Relaxed structures from a DFT study of these cases:
- Mo(CO)6 adsorbed on a full inhibitor layer of methanesulfonic acid (bound by MeSO3H → CH3SO3* + ½ H2; 6.1 per nm²) on bare W(110)
- the reaction [CH3O3S]* + Mo(CO)6 → [CH3O3S]Mo(CO)5* + CO at a full inhibitor layer of methanesulfonic acid (bound by MeSO3H → CH3SO3* + ½ H2; 6.1 per nm²) on bare W(110)
- the reaction Mo(CO)6 → Mo(CO)5* + CO* at a full inhibitor layer of methanesulfonic acid (bound by MeSO3H → CH3SO3* + ½ H2; 6.1 per nm²) on bare W(110)
- Mo(CO)6 adsorbed on a full inhibitor layer of methanesulfonic acid (bound by MeSO3H → CH3SO3* + ½ H2; 6.1 per nm²), less one molecule per cell, on bare W(110)
- the reaction [CH3O3S]* + Mo(CO)6 → [CH3O3S]Mo(CO)5* + CO at a full inhibitor layer of methanesulfonic acid (bound by MeSO3H → CH3SO3* + ½ H2; 6.1 per nm²), less one molecule per cell, on bare W(110)

They can include metastable forms and reference structures, such as a clean host or a free molecule. Learned potentials proposed many of the starting structures, and made any amorphous part.

A slab (C15H27MoO33S9W84), relaxed in r2SCAN+rVV10 with the first 42 atoms held:
169
Lattice="12.9382 0 0 -5.9863 11.47 0 0 0 30" pbc="T T F"
W 3.862 0.273 6
W 11.586 0.819 6
W 6.373 1.365 6
W 1.159 1.912 6
W 8.883 2.458 6
W 3.669 3.004 6
W -1.545 3.55 6
W 6.179 4.096 6
W 0.965 4.643 6
W 8.69 5.189 6
W 3.476 5.735 6
W -1.738 6.281 6
W 5.986 6.827 6
W 0.772 7.374 6
W 8.497 7.92 6
W 3.283 8.466 6
W -1.931 9.012 6
W 5.793 9.558 6
W 0.579 10.104 6
W -4.635 10.651 6
W 3.09 11.197 6
W 0 0 8.235
W 7.724 0.546 8.235
W 2.51 1.092 8.235
W 10.235 1.639 8.235
W 5.021 2.185 8.235
W -0.193 2.731 8.235
W 7.531 3.277 8.235
W 2.317 3.823 8.235
W 10.042 4.37 8.235
W 4.828 4.916 8.235
W -0.386 5.462 8.235
W 7.338 6.008 8.235
W 2.124 6.554 8.235
W -3.09 7.101 8.235
W 4.635 7.647 8.235
W -0.579 8.193 8.235
W 7.145 8.739 8.235
W 1.931 9.285 8.235
W -3.283 9.832 8.235
W 4.441 10.378 8.235
W -0.772 10.924 8.235
W 3.661 2.988 10.444
W 3.468 5.735 10.445
W 3.859 0.274 10.476
W 11.59 0.817 10.466
W 6.372 1.362 10.465
W 1.165 1.909 10.471
W 8.879 2.465 10.458
W -1.549 3.559 10.471
W 6.186 4.088 10.452
W 0.954 4.647 10.466
W 8.7 5.192 10.473
W -1.741 6.289 10.485
W 5.989 6.827 10.457
W 0.762 7.385 10.485
W 8.504 7.921 10.474
W 3.277 8.468 10.462
W -1.924 9.013 10.485
W 5.791 9.559 10.454
W 0.574 10.091 10.479
W -4.624 10.662 10.466
W 3.096 11.185 10.456
W 12.933 0.006 12.646
W 7.723 0.568 12.612
W 10.252 1.595 12.615
W 5.052 2.174 12.64
W -0.197 2.745 12.643
W 2.286 3.822 12.623
W 4.802 4.862 12.585
W 7.303 6.015 12.628
W 2.15 6.589 12.625
W 4.667 7.625 12.632
W 7.148 8.751 12.625
W 7.561 3.307 12.666
W 10.053 4.375 12.709
W -0.374 5.447 12.679
W -3.137 7.115 12.679
W 1.934 9.287 12.707
W -3.272 9.892 12.653
W 4.44 10.323 12.677
W -0.788 10.891 12.67
W 2.516 1.128 12.779
W -0.589 8.196 12.78
O 7.496 0.744 14.7
O 10.511 1.336 14.693
O 2.112 4.001 14.726
O 4.803 4.898 14.741
O 12.696 0.158 14.815
O 5.4 2.042 14.751
O -0.375 2.592 14.803
O 0.006 5.295 14.848
O 6.955 6.072 14.828
O 2.163 6.426 14.808
O 4.86 7.349 14.803
O 7.322 8.736 14.788
O 2.034 9.486 14.833
O -3.425 9.816 14.845
O 4.374 10.073 14.827
O -0.646 11.087 14.826
O 2.583 1.3 14.883
O 7.675 3.498 14.859
O 10.004 4.167 14.879
O -3.526 7.379 14.881
O -0.633 8.126 14.905
S 6.107 0.824 15.207
S 11.897 1.344 15.223
S 1.433 5.212 15.233
S 5.527 6.093 15.193
S -4.211 8.641 15.246
S 8.873 3.673 15.72
S 3.174 9.901 15.703
S 2.608 1.725 16.336
H 8.409 5.891 16.391
H 3.192 7.648 16.377
S -0.579 8.174 16.402
O 9.148 2.545 16.562
H -0.991 5.831 16.646
H -2.462 6.788 16.616
O 2.925 11.021 16.564
O 3.683 2.638 16.659
H -2.261 11.128 16.739
O 1.312 2.16 16.808
C 3.507 8.579 16.826
C 6.249 0.891 16.946
C 8.591 4.954 16.896
C 5.435 5.973 16.945
O 0.77 8.056 16.911
O -1.319 9.297 16.941
C 11.681 1.244 16.956
C 1.543 5.102 16.971
C -1.451 6.747 16.995
C -4.353 8.641 17
H 4.576 8.61 17.017
H 10.789 0.635 17.095
H 7.191 1.4 17.147
H -3.991 11.123 17.13
C 2.916 0.221 17.19
H 2.544 4.728 17.18
H 5.727 4.957 17.2
H 4.398 6.134 17.225
H 5.385 1.438 17.316
H 11.506 2.252 17.321
H 0.834 4.343 17.291
H 8.238 7.657 17.307
H 7.844 9.396 17.256
H 0.296 11.332 17.3
H -0.358 0.827 17.388
H 1.346 6.092 17.377
H 6.08 6.717 17.408
H -3.372 8.866 17.418
H 7.762 4.642 17.522
H 9.495 4.985 17.5
H 2.923 8.797 17.714
H -1.428 6.824 18.082
H 3.131 0.48 18.227
O 5.826 10.079 18.774
O 3.166 6.358 19.512
C 5.648 9.32 19.61
O 7.756 6.243 19.798
C 3.977 6.933 20.075
C 6.907 6.84 20.282
Mo 5.417 7.958 21.122
C 3.94 9.132 21.958
C 6.828 8.985 22.205
O 3.127 9.786 22.418
C 5.248 6.611 22.671
O 7.614 9.558 22.802
O 5.168 5.872 23.537

A slab (C15H27MoO33S9W84), relaxed in r2SCAN+rVV10 with the first 42 atoms held:
169
Lattice="12.9382 0 0 -5.9863 11.47 0 0 0 30" pbc="T T F"
W 3.862 0.273 6
W 11.586 0.819 6
W 6.373 1.365 6
W 1.159 1.912 6
W 8.883 2.458 6
W 3.669 3.004 6
W -1.545 3.55 6
W 6.179 4.096 6
W 0.965 4.643 6
W 8.69 5.189 6
W 3.476 5.735 6
W -1.738 6.281 6
W 5.986 6.827 6
W 0.772 7.374 6
W 8.497 7.92 6
W 3.283 8.466 6
W -1.931 9.012 6
W 5.793 9.558 6
W 0.579 10.104 6
W -4.635 10.651 6
W 3.09 11.197 6
W 0 0 8.235
W 7.724 0.546 8.235
W 2.51 1.092 8.235
W 10.235 1.639 8.235
W 5.021 2.185 8.235
W -0.193 2.731 8.235
W 7.531 3.277 8.235
W 2.317 3.823 8.235
W 10.042 4.37 8.235
W 4.828 4.916 8.235
W -0.386 5.462 8.235
W 7.338 6.008 8.235
W 2.124 6.554 8.235
W -3.09 7.101 8.235
W 4.635 7.647 8.235
W -0.579 8.193 8.235
W 7.145 8.739 8.235
W 1.931 9.285 8.235
W -3.283 9.832 8.235
W 4.441 10.378 8.235
W -0.772 10.924 8.235
W 3.66 2.988 10.444
W 3.468 5.735 10.446
W 3.859 0.274 10.476
W 11.59 0.817 10.466
W 6.372 1.362 10.465
W 1.165 1.909 10.471
W 8.88 2.466 10.458
W -1.549 3.559 10.471
W 6.187 4.088 10.452
W 0.954 4.647 10.467
W 8.7 5.192 10.473
W -1.74 6.289 10.486
W 5.989 6.827 10.457
W 0.762 7.385 10.486
W 8.505 7.921 10.474
W 3.277 8.469 10.462
W -1.923 9.013 10.486
W 5.791 9.559 10.454
W 0.575 10.091 10.479
W -4.623 10.663 10.466
W 3.096 11.186 10.456
W 12.933 0.006 12.645
W 7.723 0.569 12.612
W 10.252 1.595 12.615
W 5.051 2.176 12.638
W -0.197 2.745 12.644
W 2.285 3.822 12.624
W 4.802 4.862 12.585
W 7.303 6.014 12.629
W 2.151 6.591 12.626
W 4.667 7.626 12.632
W 7.149 8.751 12.625
W 7.563 3.307 12.667
W 10.054 4.376 12.71
W -0.373 5.447 12.68
W -3.136 7.115 12.68
W 1.933 9.288 12.705
W -3.272 9.893 12.654
W 4.439 10.324 12.675
W -0.788 10.891 12.67
W 2.517 1.129 12.78
W -0.588 8.195 12.78
O 7.496 0.745 14.702
O 10.51 1.334 14.695
O 5.399 2.046 14.747
O 2.113 4.001 14.727
O 4.802 4.899 14.74
O 12.696 0.153 14.811
O -0.376 2.589 14.808
O 6.956 6.069 14.831
O 2.163 6.426 14.809
O 4.865 7.349 14.802
O 7.324 8.736 14.787
O 2.03 9.494 14.835
O -3.423 9.818 14.845
O 4.371 10.079 14.828
O -0.648 11.091 14.824
O 2.579 1.299 14.884
O 7.68 3.494 14.868
O 10.007 4.169 14.884
O 0.006 5.294 14.852
O -3.523 7.38 14.88
O -0.618 8.13 14.914
S 6.105 0.828 15.205
S 11.897 1.338 15.222
S 1.434 5.212 15.234
S 5.529 6.092 15.195
S -4.209 8.643 15.246
S 8.879 3.673 15.726
S 3.173 9.9 15.703
S 2.604 1.722 16.337
H 3.213 7.638 16.344
H 8.415 5.894 16.387
S -0.572 8.178 16.41
O 9.159 2.55 16.573
H -2.452 6.785 16.599
O 2.926 11.01 16.58
O 3.676 2.639 16.659
H -0.978 5.835 16.661
H -2.258 11.131 16.742
O 1.306 2.153 16.81
C 3.505 8.568 16.81
C 6.239 0.893 16.943
C 8.595 4.96 16.899
C 5.433 5.966 16.947
O 0.773 8.059 16.931
O -1.313 9.302 16.947
C 11.685 1.22 16.958
C 1.547 5.1 16.973
C -1.448 6.751 16.997
C -4.35 8.642 16.999
H 4.569 8.613 17.03
H 10.774 0.637 17.088
H -3.989 11.117 17.124
C 2.915 0.219 17.19
H 7.195 1.372 17.152
H 2.553 4.736 17.181
H 5.712 4.944 17.192
H 4.399 6.134 17.233
H 5.388 1.462 17.309
H 11.546 2.226 17.341
H 0.846 4.332 17.291
H 8.235 7.659 17.302
H 7.85 9.397 17.259
H 0.252 11.333 17.294
H -0.365 0.767 17.377
H 1.341 6.087 17.38
H 6.086 6.698 17.416
H -3.368 8.862 17.416
H 7.761 4.651 17.522
H 9.5 4.992 17.501
H 2.895 8.765 17.684
H -1.443 6.834 18.084
H 3.124 0.477 18.228
O 5.938 9.969 18.906
O 1.367 10.732 19.509
O 3.152 6.501 19.584
C 5.126 9.729 19.676
C 2.222 10.2 20.037
C 3.346 7.49 20.122
Mo 3.73 9.254 21.094
C 4.135 11.026 22.056
C 5.192 8.324 22.183
C 2.356 8.762 22.545
O 10.353 0.54 22.586
O 6.008 7.805 22.79
O 1.601 8.485 23.354

A slab (C15H27MoO33S9W84), relaxed in r2SCAN+rVV10 with the first 42 atoms held:
169
Lattice="12.9382 0 0 -5.9863 11.47 0 0 0 30" pbc="T T F"
W 3.862 0.273 6
W 11.586 0.819 6
W 6.373 1.365 6
W 1.159 1.912 6
W 8.883 2.458 6
W 3.669 3.004 6
W -1.545 3.55 6
W 6.179 4.096 6
W 0.965 4.643 6
W 8.69 5.189 6
W 3.476 5.735 6
W -1.738 6.281 6
W 5.986 6.827 6
W 0.772 7.374 6
W 8.497 7.92 6
W 3.283 8.466 6
W -1.931 9.012 6
W 5.793 9.558 6
W 0.579 10.104 6
W -4.635 10.651 6
W 3.09 11.197 6
W 0 0 8.235
W 7.724 0.546 8.235
W 2.51 1.092 8.235
W 10.235 1.639 8.235
W 5.021 2.185 8.235
W -0.193 2.731 8.235
W 7.531 3.277 8.235
W 2.317 3.823 8.235
W 10.042 4.37 8.235
W 4.828 4.916 8.235
W -0.386 5.462 8.235
W 7.338 6.008 8.235
W 2.124 6.554 8.235
W -3.09 7.101 8.235
W 4.635 7.647 8.235
W -0.579 8.193 8.235
W 7.145 8.739 8.235
W 1.931 9.285 8.235
W -3.283 9.832 8.235
W 4.441 10.378 8.235
W -0.772 10.924 8.235
W 3.661 2.988 10.442
W 3.469 5.737 10.447
W 3.859 0.273 10.474
W 11.59 0.817 10.466
W 6.374 1.361 10.464
W 1.165 1.909 10.469
W 8.88 2.465 10.456
W -1.549 3.56 10.469
W 6.187 4.089 10.45
W 0.955 4.648 10.465
W 8.701 5.192 10.472
W -1.74 6.29 10.486
W 5.988 6.829 10.457
W 0.762 7.385 10.487
W 8.504 7.921 10.474
W 3.275 8.469 10.465
W -1.924 9.012 10.485
W 5.787 9.559 10.459
W 0.576 10.09 10.482
W -4.624 10.661 10.465
W 3.097 11.184 10.462
W 12.932 0.004 12.64
W 7.725 0.571 12.615
W 10.254 1.599 12.613
W 5.052 2.175 12.631
W -0.193 2.746 12.637
W 2.288 3.821 12.623
W 4.805 4.862 12.583
W 7.308 6.014 12.625
W 2.151 6.591 12.628
W 4.669 7.631 12.639
W 7.147 8.752 12.629
W 7.563 3.307 12.663
W 10.055 4.375 12.708
W -0.373 5.445 12.678
W -3.136 7.115 12.683
W 1.929 9.289 12.714
W -3.274 9.891 12.654
W 4.426 10.326 12.687
W -0.789 10.89 12.665
W 2.519 1.127 12.782
W -0.592 8.194 12.782
O 7.5 0.735 14.716
O 10.527 1.343 14.686
O 5.402 2.048 14.731
O 2.109 3.994 14.725
O 4.821 4.898 14.736
O 12.705 0.15 14.799
O -0.357 2.589 14.792
O 0.002 5.287 14.846
O 6.986 6.058 14.826
O 2.157 6.413 14.804
O 4.907 7.343 14.788
O 7.326 8.733 14.78
O -3.425 9.819 14.843
O -0.655 11.093 14.812
O 2.581 1.284 14.875
O 7.667 3.501 14.851
O 10.001 4.15 14.877
O -3.519 7.383 14.889
O -0.66 8.126 14.9
O 1.974 9.521 14.878
O 4.293 10.165 14.935
S 6.099 0.827 15.194
S 11.915 1.341 15.209
S 1.427 5.201 15.237
S 5.559 6.084 15.193
S -4.209 8.643 15.253
S 8.869 3.647 15.712
S 3.112 9.844 15.775
H 3.25 7.555 16.159
S 2.605 1.72 16.33
H 8.444 5.856 16.431
S -0.588 8.172 16.397
O 9.131 2.491 16.52
H -1.119 5.849 16.522
O 3.675 2.644 16.633
C 3.489 8.43 16.74
H -2.268 11.126 16.744
O 1.306 2.154 16.792
H -2.515 6.883 16.803
O 2.811 10.865 16.784
C 6.204 0.899 16.927
C 11.704 1.225 16.938
C 8.615 4.906 16.918
C 5.466 5.955 16.944
O 0.764 8.032 16.888
O -1.298 9.312 16.94
C 1.53 5.092 16.977
C -1.463 6.755 17.008
H 4.544 8.502 16.988
C -4.371 8.658 17.002
H 10.787 0.653 17.061
H 7.153 1.386 17.15
C 2.922 0.23 17.203
H 2.524 4.698 17.191
H 5.764 4.937 17.184
H 4.429 6.101 17.233
H -3.988 11.134 17.182
H 5.348 1.466 17.288
H 11.574 2.229 17.33
H 0.803 4.348 17.294
H 8.224 7.674 17.314
H 7.815 9.402 17.25
H 0.211 11.337 17.273
H -0.359 0.755 17.367
H 1.345 6.085 17.382
H 6.106 6.696 17.419
H -3.403 8.895 17.441
H 9.528 4.908 17.511
H 7.789 4.594 17.551
H 2.86 8.485 17.617
H -1.271 6.737 18.081
H 3.162 0.509 18.229
O 5.912 9.858 19.065
C 4.837 10.267 19.087
C 9.529 1.449 19.259
Mo 2.932 10.965 19.26
O 9.843 2.534 19.455
C 7.038 0.181 19.683
C 2.237 9.083 19.667
C -2.122 9.225 19.824
O 1.877 8.064 20.048
O 6.03 0.576 20.06
O -1.091 9.111 20.261
C 3.233 11.067 21.175
O 3.427 11.125 22.31

A slab (C14H27MoO32S9W84), relaxed in r2SCAN+rVV10 with the first 42 atoms held:
167
Lattice="12.9382 0 0 -5.9863 11.47 0 0 0 30" pbc="T T F"
W 3.862 0.273 6
W 11.586 0.819 6
W 6.373 1.365 6
W 1.159 1.912 6
W 8.883 2.458 6
W 3.669 3.004 6
W -1.545 3.55 6
W 6.179 4.096 6
W 0.965 4.643 6
W 8.69 5.189 6
W 3.476 5.735 6
W -1.738 6.281 6
W 5.986 6.827 6
W 0.772 7.374 6
W 8.497 7.92 6
W 3.283 8.466 6
W -1.931 9.012 6
W 5.793 9.558 6
W 0.579 10.104 6
W -4.635 10.651 6
W 3.09 11.197 6
W 0 0 8.235
W 7.724 0.546 8.235
W 2.51 1.092 8.235
W 10.235 1.639 8.235
W 5.021 2.185 8.235
W -0.193 2.731 8.235
W 7.531 3.277 8.235
W 2.317 3.823 8.235
W 10.042 4.37 8.235
W 4.828 4.916 8.235
W -0.386 5.462 8.235
W 7.338 6.008 8.235
W 2.124 6.554 8.235
W -3.09 7.101 8.235
W 4.635 7.647 8.235
W -0.579 8.193 8.235
W 7.145 8.739 8.235
W 1.931 9.285 8.235
W -3.283 9.832 8.235
W 4.441 10.378 8.235
W -0.772 10.924 8.235
W 3.66 2.988 10.442
W 3.469 5.737 10.447
W 3.859 0.273 10.474
W 11.59 0.817 10.466
W 6.374 1.361 10.463
W 1.165 1.909 10.469
W 8.88 2.465 10.456
W -1.549 3.56 10.47
W 6.187 4.089 10.45
W 0.955 4.648 10.466
W 8.701 5.192 10.472
W -1.74 6.29 10.486
W 5.988 6.829 10.457
W 0.762 7.385 10.487
W 8.504 7.921 10.474
W 3.276 8.469 10.465
W -1.924 9.012 10.485
W 5.787 9.559 10.459
W 0.576 10.09 10.482
W -4.624 10.661 10.465
W 3.097 11.184 10.462
W 12.932 0.004 12.64
W 7.725 0.571 12.615
W 10.254 1.599 12.613
W 5.052 2.176 12.631
W -0.193 2.746 12.637
W 2.289 3.821 12.623
W 4.805 4.862 12.583
W 7.308 6.014 12.625
W 2.152 6.59 12.628
W 4.669 7.631 12.639
W 7.147 8.752 12.63
W 7.563 3.307 12.663
W 10.055 4.375 12.709
W -0.373 5.446 12.679
W -3.136 7.114 12.683
W 1.929 9.289 12.714
W -3.274 9.891 12.653
W 4.426 10.326 12.687
W -0.789 10.89 12.665
W 2.518 1.128 12.781
W -0.592 8.193 12.784
O 7.499 0.735 14.715
O 10.527 1.343 14.686
O 5.401 2.048 14.73
O 2.11 3.994 14.725
O 4.821 4.898 14.737
O 12.705 0.15 14.798
O -0.356 2.589 14.793
O 0.003 5.288 14.848
O 6.985 6.058 14.826
O 2.159 6.414 14.803
O 4.906 7.343 14.788
O 7.328 8.733 14.786
O -3.422 9.817 14.843
O -0.656 11.093 14.811
O 2.581 1.287 14.873
O 7.666 3.5 14.852
O 10 4.151 14.878
O -3.519 7.38 14.886
O -0.66 8.126 14.899
O 1.975 9.521 14.877
O 4.294 10.165 14.935
S 6.098 0.827 15.193
S 11.916 1.341 15.209
S 1.429 5.202 15.237
S 5.559 6.084 15.193
S -4.205 8.641 15.252
S 8.869 3.646 15.713
S 3.112 9.846 15.774
H 3.245 7.557 16.164
S 2.605 1.72 16.329
H 8.435 5.852 16.434
S -0.586 8.173 16.398
O 9.131 2.49 16.521
O 3.675 2.644 16.635
H -1.069 5.843 16.572
H -2.499 6.849 16.741
C 3.492 8.433 16.742
H -2.267 11.126 16.735
O 1.306 2.153 16.793
O 2.81 10.868 16.781
C 6.202 0.899 16.926
C 11.705 1.223 16.939
C 8.613 4.904 16.92
C 5.467 5.957 16.944
O 0.769 8.034 16.883
O -1.297 9.311 16.942
C 1.536 5.093 16.976
C -1.458 6.755 17.009
H 4.549 8.502 16.979
C -4.355 8.651 17.005
H 10.787 0.651 17.061
H 7.152 1.384 17.149
C 2.921 0.227 17.195
H 2.533 4.704 17.187
H 5.765 4.939 17.185
H 4.43 6.103 17.233
H -3.989 11.131 17.16
H 5.347 1.468 17.286
H 11.575 2.226 17.332
H 0.815 4.344 17.296
H 8.241 7.666 17.314
H 7.834 9.396 17.261
H 0.206 11.337 17.273
H -0.359 0.751 17.367
H 1.347 6.085 17.382
H 6.107 6.698 17.418
H -3.379 8.883 17.43
H 9.527 4.911 17.51
H 7.79 4.587 17.554
H 2.873 8.491 17.625
H -1.323 6.779 18.091
H 3.157 0.496 18.224
O 5.883 9.819 19.073
C 4.813 10.242 19.09
C 9.541 1.446 19.262
Mo 2.919 10.971 19.255
O 9.86 2.53 19.458
C 7.033 0.207 19.683
C 2.149 9.117 19.651
O 1.71 8.129 20.032
O 6.025 0.594 20.064
C 3.224 11.059 21.17
O 3.416 11.105 22.306

A slab (C14H24MoO30S8W84), relaxed in r2SCAN+rVV10 with the first 42 atoms held:
161
Lattice="12.9382 0 0 -5.9863 11.47 0 0 0 30" pbc="T T F"
W 3.862 0.273 6
W 11.586 0.819 6
W 6.373 1.365 6
W 1.159 1.912 6
W 8.883 2.458 6
W 3.669 3.004 6
W -1.545 3.55 6
W 6.179 4.096 6
W 0.965 4.643 6
W 8.69 5.189 6
W 3.476 5.735 6
W -1.738 6.281 6
W 5.986 6.827 6
W 0.772 7.374 6
W 8.497 7.92 6
W 3.283 8.466 6
W -1.931 9.012 6
W 5.793 9.558 6
W 0.579 10.104 6
W -4.635 10.651 6
W 3.09 11.197 6
W 0 0 8.235
W 7.724 0.546 8.235
W 2.51 1.092 8.235
W 10.235 1.639 8.235
W 5.021 2.185 8.235
W -0.193 2.731 8.235
W 7.531 3.277 8.235
W 2.317 3.823 8.235
W 10.042 4.37 8.235
W 4.828 4.916 8.235
W -0.386 5.462 8.235
W 7.338 6.008 8.235
W 2.124 6.554 8.235
W -3.09 7.101 8.235
W 4.635 7.647 8.235
W -0.579 8.193 8.235
W 7.145 8.739 8.235
W 1.931 9.285 8.235
W -3.283 9.832 8.235
W 4.441 10.378 8.235
W -0.772 10.924 8.235
W 3.666 2.999 10.447
W 3.856 0.273 10.452
W 11.574 0.814 10.462
W 6.368 1.363 10.47
W 1.153 1.915 10.471
W 8.884 2.455 10.476
W -1.542 3.558 10.47
W 6.183 4.089 10.454
W 0.964 4.649 10.475
W 8.704 5.194 10.462
W 3.477 5.738 10.458
W -1.726 6.294 10.478
W 5.99 6.828 10.464
W 0.772 7.385 10.491
W 8.505 7.918 10.467
W 3.281 8.473 10.477
W -1.922 9.006 10.476
W 5.781 9.556 10.455
W 0.578 10.09 10.479
W -4.641 10.651 10.454
W 3.09 11.19 10.474
W 7.675 0.561 12.64
W 2.484 1.122 12.648
W -0.191 2.706 12.647
W 7.561 3.286 12.643
W 2.319 3.832 12.636
W 4.824 4.859 12.617
W 7.337 5.996 12.63
W 2.174 6.591 12.645
W 7.154 8.735 12.628
W -3.293 9.877 12.631
W -0.817 10.893 12.634
W 6.913 11.434 12.627
W 10.198 1.636 12.659
W 5.023 2.182 12.656
W 10.088 4.425 12.654
W -0.34 5.444 12.683
W -3.118 7.126 12.68
W 4.687 7.62 12.651
W 1.935 9.295 12.723
W 4.44 10.367 12.711
W -0.581 8.189 12.775
O 0.053 0.016 14.827
O 7.331 0.697 14.772
O 2.186 1.231 14.838
O 9.973 1.865 14.825
O 5.218 1.985 14.847
O 2.199 4.008 14.811
O 4.887 4.904 14.817
O 7.082 6.004 14.839
O 2.184 6.449 14.84
O 4.983 7.345 14.837
O 7.344 8.703 14.779
O -3.432 9.844 14.819
O -0.799 11.014 14.774
O -0.003 2.458 14.873
O 7.875 3.244 14.866
O 10.066 4.313 14.869
O 0.046 5.258 14.868
O -3.477 7.4 14.876
O -0.647 8.131 14.914
O 2.068 9.54 14.873
O 4.399 10.188 14.853
S 5.926 0.737 15.217
S 0.761 1.243 15.233
S 9.297 3.111 15.25
S 1.475 5.221 15.247
S 5.658 6.09 15.22
S -4.184 8.649 15.233
S 3.202 9.995 15.727
H 3.374 7.735 16.352
S -0.638 8.199 16.41
H -1.041 5.858 16.583
O 2.941 11.122 16.583
H -2.53 6.775 16.689
O 0.705 8.088 16.949
C 3.548 8.678 16.851
O -1.386 9.329 16.924
C 5.975 0.652 16.963
C 0.798 1.215 16.99
C 9.315 3.018 17.004
C 1.522 5.17 17
C 5.679 6.059 16.981
C -1.494 6.75 17
C -4.321 8.695 16.984
H 4.585 8.799 17.161
H 7.861 9.443 17.216
H 0.612 11.269 17.22
H 1.358 0.331 17.289
H 4.955 0.499 17.307
H 6.401 1.583 17.331
H 8.895 2.049 17.274
H 1.311 2.114 17.326
H 10.355 3.082 17.321
H 0.865 4.367 17.33
H 2.552 4.963 17.276
H 6.197 5.149 17.275
H 4.654 6.054 17.342
H 6.2 6.946 17.334
H 8.296 7.709 17.316
H -0.227 1.18 17.355
O 4.136 3.211 17.36
H 8.738 3.85 17.401
H 1.194 6.144 17.363
H -3.345 8.958 17.388
H 2.858 8.812 17.678
H -1.399 6.783 18.086
C 3.93 2.828 18.419
O -3.3 10.777 19.433
C 3.026 0.351 19.753
O 0.565 3.21 20.043
C 1.648 2.86 20.175
Mo 3.593 2.238 20.346
O 6.651 1.302 20.493
C 5.555 1.624 20.456
C 4.153 4.123 20.931
O 4.476 5.18 21.225
C 3.292 1.707 22.316
O 3.131 1.418 23.409

A slab (C14H24MoO30S8W84), relaxed in r2SCAN+rVV10 with the first 42 atoms held:
161
Lattice="12.9382 0 0 -5.9863 11.47 0 0 0 30" pbc="T T F"
W 3.862 0.273 6
W 11.586 0.819 6
W 6.373 1.365 6
W 1.159 1.912 6
W 8.883 2.458 6
W 3.669 3.004 6
W -1.545 3.55 6
W 6.179 4.096 6
W 0.965 4.643 6
W 8.69 5.189 6
W 3.476 5.735 6
W -1.738 6.281 6
W 5.986 6.827 6
W 0.772 7.374 6
W 8.497 7.92 6
W 3.283 8.466 6
W -1.931 9.012 6
W 5.793 9.558 6
W 0.579 10.104 6
W -4.635 10.651 6
W 3.09 11.197 6
W 0 0 8.235
W 7.724 0.546 8.235
W 2.51 1.092 8.235
W 10.235 1.639 8.235
W 5.021 2.185 8.235
W -0.193 2.731 8.235
W 7.531 3.277 8.235
W 2.317 3.823 8.235
W 10.042 4.37 8.235
W 4.828 4.916 8.235
W -0.386 5.462 8.235
W 7.338 6.008 8.235
W 2.124 6.554 8.235
W -3.09 7.101 8.235
W 4.635 7.647 8.235
W -0.579 8.193 8.235
W 7.145 8.739 8.235
W 1.931 9.285 8.235
W -3.283 9.832 8.235
W 4.441 10.378 8.235
W -0.772 10.924 8.235
W 3.666 2.999 10.442
W 3.856 0.272 10.451
W 11.573 0.813 10.462
W 6.369 1.363 10.468
W 1.152 1.914 10.47
W 8.884 2.456 10.476
W -1.542 3.558 10.471
W 6.184 4.09 10.452
W 0.963 4.65 10.475
W 8.705 5.195 10.462
W 3.477 5.739 10.457
W -1.725 6.294 10.48
W 5.991 6.829 10.464
W 0.772 7.386 10.493
W 8.506 7.918 10.467
W 3.281 8.474 10.479
W -1.922 9.005 10.477
W 5.781 9.555 10.456
W 0.578 10.09 10.48
W -4.641 10.65 10.453
W 3.089 11.19 10.476
W 7.67 0.562 12.64
W 2.482 1.119 12.645
W 5.02 2.185 12.646
W -0.192 2.705 12.647
W 7.561 3.287 12.64
W 2.319 3.829 12.628
W 4.824 4.862 12.613
W 7.338 5.996 12.631
W 2.178 6.59 12.645
W 7.156 8.735 12.631
W -3.293 9.875 12.631
W -0.82 10.894 12.635
W 6.913 11.432 12.628
W 10.196 1.637 12.659
W 10.089 4.425 12.655
W -0.336 5.444 12.685
W -3.115 7.125 12.682
W 4.689 7.622 12.654
W 1.934 9.295 12.727
W 4.437 10.369 12.714
W -0.578 8.188 12.777
O 0.053 0.013 14.826
O 7.313 0.708 14.777
O 2.188 1.226 14.836
O 9.966 1.864 14.826
O 5.203 2.013 14.826
O 2.213 3.988 14.792
O 4.886 4.9 14.816
O 7.083 5.998 14.842
O 2.207 6.43 14.846
O 4.988 7.342 14.84
O 7.354 8.701 14.789
O -3.419 9.839 14.821
O -0.822 11.035 14.782
O 0 2.454 14.876
O 7.869 3.246 14.862
O 10.063 4.312 14.874
O 0.066 5.249 14.881
O -3.469 7.395 14.878
O -0.643 8.139 14.93
O 2.059 9.543 14.876
O 4.384 10.215 14.858
S 5.904 0.763 15.208
S 0.763 1.238 15.234
S 9.291 3.111 15.249
S 1.497 5.201 15.244
S 5.659 6.085 15.222
S -4.173 8.646 15.235
S 3.189 10.004 15.734
H 3.378 7.745 16.343
S -0.598 8.175 16.423
H -1.027 5.842 16.592
O 2.911 11.123 16.595
H -2.511 6.769 16.682
C 3.562 8.685 16.845
O 0.749 8.017 16.939
C 5.927 0.74 16.953
C 0.798 1.202 16.991
C 9.299 3.012 17.004
C 1.573 5.103 16.998
C 5.671 6.041 16.982
C -1.479 6.736 17.005
C -4.288 8.696 16.988
O -1.305 9.316 16.978
H 4.606 8.805 17.128
H 7.905 9.452 17.229
H 1.357 0.318 17.289
H 4.89 0.727 17.281
H -0.229 1.162 17.349
H 6.446 1.637 17.281
H 8.898 2.033 17.265
H 1.311 2.096 17.338
H 10.335 3.097 17.327
H 0.852 4.352 17.315
H 2.586 4.792 17.251
H 6.155 5.111 17.276
H 4.644 6.071 17.337
H 6.22 6.905 17.347
H 8.326 7.714 17.328
H 0.461 11.304 17.254
H 8.699 3.828 17.402
H 1.328 6.089 17.394
H -3.303 8.954 17.375
H 2.892 8.812 17.689
H -1.395 6.767 18.092
O -3.003 11.049 19.093
O 1.515 9.957 19.465
O 6.134 2.909 19.586
C -2.123 11.269 19.791
C 0.74 10.579 20.021
C 5.86 1.932 20.119
Mo 5.369 0.216 21.123
C -1.107 9.979 22.161
C 4.035 1.284 22.25
C 6.849 0.625 22.487
O -1.383 9.026 22.726
O 3.285 1.887 22.869
O 7.677 0.859 23.239
